Relaxed structures from a DFT study of these cases:
- an inhibitor layer of aniline (bound by aniline → aniline*) on bare Ir(111)
- a full inhibitor layer of aniline (bound by aniline → aniline*) on bare Ir(111)

They can include metastable forms and reference structures, such as a clean host or a free molecule. Learned potentials proposed many of the starting structures, and made any amorphous part.

A slab (Ir100), relaxed in r2SCAN+rVV10 with the first 50 atoms held:
100
Lattice="13.5546 0 0 -6.7773 11.7386 0 0 0 25" pbc="T T F"
Ir 0 1.565 6
Ir 2.711 1.565 6
Ir 5.422 1.565 6
Ir 8.133 1.565 6
Ir 10.844 1.565 6
Ir -1.355 3.913 6
Ir 1.356 3.913 6
Ir 4.066 3.913 6
Ir 6.777 3.913 6
Ir 9.488 3.913 6
Ir -2.711 6.261 6
Ir 0 6.261 6
Ir 2.711 6.261 6
Ir 5.422 6.261 6
Ir 8.133 6.261 6
Ir -4.066 8.608 6
Ir -1.355 8.608 6
Ir 1.356 8.608 6
Ir 4.066 8.608 6
Ir 6.777 8.608 6
Ir -5.422 10.956 6
Ir -2.711 10.956 6
Ir 0 10.956 6
Ir 2.711 10.956 6
Ir 5.422 10.956 6
Ir 1.355 0.783 8.213
Ir 4.066 0.783 8.213
Ir 6.777 0.783 8.213
Ir 9.488 0.783 8.213
Ir 12.199 0.783 8.213
Ir 0 3.13 8.213
Ir 2.711 3.13 8.213
Ir 5.422 3.13 8.213
Ir 8.133 3.13 8.213
Ir 10.844 3.13 8.213
Ir -1.356 5.478 8.213
Ir 1.355 5.478 8.213
Ir 4.066 5.478 8.213
Ir 6.777 5.478 8.213
Ir 9.488 5.478 8.213
Ir -2.711 7.826 8.213
Ir 0 7.826 8.213
Ir 2.711 7.826 8.213
Ir 5.422 7.826 8.213
Ir 8.133 7.826 8.213
Ir -4.066 10.174 8.213
Ir -1.355 10.174 8.213
Ir 1.355 10.174 8.213
Ir 4.066 10.174 8.213
Ir 6.777 10.174 8.213
Ir -0.001 0.001 10.394
Ir 2.709 0.001 10.394
Ir 5.421 0.001 10.394
Ir 8.132 0.001 10.394
Ir 10.842 0 10.394
Ir -1.357 2.348 10.394
Ir 1.355 2.349 10.394
Ir 4.065 2.348 10.394
Ir 6.776 2.348 10.394
Ir 9.487 2.348 10.394
Ir -2.712 4.696 10.394
Ir 0 4.695 10.394
Ir 2.71 4.696 10.394
Ir 5.421 4.696 10.393
Ir 8.132 4.696 10.393
Ir -4.067 7.043 10.394
Ir -1.357 7.044 10.394
Ir 1.354 7.044 10.394
Ir 4.066 7.044 10.394
Ir 6.776 7.044 10.394
Ir -2.711 9.392 10.393
Ir -0.001 9.392 10.394
Ir 2.71 9.392 10.393
Ir 5.42 9.392 10.394
Ir 8.131 9.391 10.393
Ir 0.002 1.563 12.568
Ir 2.713 1.564 12.568
Ir 5.424 1.563 12.568
Ir 8.136 1.564 12.569
Ir 10.846 1.564 12.569
Ir -1.353 3.913 12.568
Ir 1.358 3.911 12.569
Ir 4.07 3.912 12.568
Ir 6.78 3.913 12.568
Ir 9.49 3.912 12.567
Ir -2.709 6.259 12.568
Ir 0.002 6.259 12.567
Ir 2.713 6.26 12.569
Ir 5.424 6.258 12.568
Ir 8.135 6.259 12.567
Ir -4.063 8.608 12.566
Ir -1.354 8.607 12.568
Ir 1.359 8.607 12.568
Ir 4.068 8.607 12.568
Ir 6.781 8.608 12.569
Ir -5.42 10.954 12.568
Ir -2.708 10.954 12.567
Ir 0.002 10.955 12.568
Ir 2.713 10.955 12.568
Ir 5.424 10.955 12.568

A slab (C6H7Ir100N), relaxed in r2SCAN+rVV10 with the first 50 atoms held:
114
Lattice="13.5546 0 0 -6.7773 11.7386 0 0 0 25" pbc="T T F"
Ir 0 1.565 6
Ir 2.711 1.565 6
Ir 5.422 1.565 6
Ir 8.133 1.565 6
Ir 10.844 1.565 6
Ir -1.355 3.913 6
Ir 1.356 3.913 6
Ir 4.066 3.913 6
Ir 6.777 3.913 6
Ir 9.488 3.913 6
Ir -2.711 6.261 6
Ir 0 6.261 6
Ir 2.711 6.261 6
Ir 5.422 6.261 6
Ir 8.133 6.261 6
Ir -4.066 8.608 6
Ir -1.355 8.608 6
Ir 1.356 8.608 6
Ir 4.066 8.608 6
Ir 6.777 8.608 6
Ir -5.422 10.956 6
Ir -2.711 10.956 6
Ir 0 10.956 6
Ir 2.711 10.956 6
Ir 5.422 10.956 6
Ir 1.355 0.783 8.213
Ir 4.066 0.783 8.213
Ir 6.777 0.783 8.213
Ir 9.488 0.783 8.213
Ir 12.199 0.783 8.213
Ir 0 3.13 8.213
Ir 2.711 3.13 8.213
Ir 5.422 3.13 8.213
Ir 8.133 3.13 8.213
Ir 10.844 3.13 8.213
Ir -1.356 5.478 8.213
Ir 1.355 5.478 8.213
Ir 4.066 5.478 8.213
Ir 6.777 5.478 8.213
Ir 9.488 5.478 8.213
Ir -2.711 7.826 8.213
Ir 0 7.826 8.213
Ir 2.711 7.826 8.213
Ir 5.422 7.826 8.213
Ir 8.133 7.826 8.213
Ir -4.066 10.174 8.213
Ir -1.355 10.174 8.213
Ir 1.355 10.174 8.213
Ir 4.066 10.174 8.213
Ir 6.777 10.174 8.213
Ir 0.006 0.01 10.407
Ir 2.71 0.011 10.397
Ir 5.417 0.015 10.406
Ir 8.128 0.004 10.394
Ir 10.845 0.002 10.395
Ir -1.333 2.336 10.435
Ir 6.76 2.342 10.408
Ir 9.487 2.345 10.396
Ir 1.363 2.357 10.404
Ir 4.062 2.353 10.418
Ir -2.7 4.687 10.389
Ir 0.016 4.685 10.411
Ir 2.717 4.689 10.405
Ir 5.409 4.685 10.411
Ir 8.127 4.687 10.392
Ir -4.062 7.036 10.382
Ir -1.351 7.038 10.387
Ir 1.358 7.042 10.392
Ir 4.067 7.04 10.385
Ir 6.778 7.04 10.382
Ir -2.709 9.394 10.387
Ir -0.002 9.395 10.394
Ir 2.71 9.395 10.391
Ir 5.422 9.392 10.385
Ir 8.134 9.386 10.373
Ir -5.429 10.889 12.542
Ir -2.703 10.897 12.546
Ir -0.024 1.544 12.642
Ir 2.697 1.492 12.632
Ir 8.13 1.558 12.571
Ir 10.82 1.56 12.573
Ir -1.364 3.925 12.569
Ir 1.364 3.95 12.626
Ir 6.82 3.929 12.554
Ir 9.499 3.916 12.568
Ir -2.706 6.255 12.563
Ir -0.001 6.268 12.565
Ir 2.71 6.322 12.55
Ir 5.443 6.293 12.559
Ir 8.142 6.259 12.562
Ir -4.065 8.589 12.56
Ir -1.353 8.595 12.565
Ir 1.348 8.621 12.566
Ir 4.073 8.618 12.565
Ir 6.781 8.601 12.564
Ir 5.409 10.937 12.568
Ir 0.006 10.96 12.568
Ir 2.709 10.954 12.569
Ir 5.401 1.55 12.724
Ir 4.119 3.986 12.703
C 2.004 2.082 14.621
C 1.996 3.554 14.645
C 3.194 1.287 14.719
N 0.673 1.508 14.73
C 4.551 1.898 14.723
C 3.342 4.145 14.742
C 4.539 3.371 14.768
H 0.681 0.537 15.033
H 3.109 0.263 15.071
H 5.44 3.851 15.136
H 3.391 5.167 15.105
H 0.063 2.058 15.331
H 1.253 3.999 15.311
H 5.262 1.421 15.397
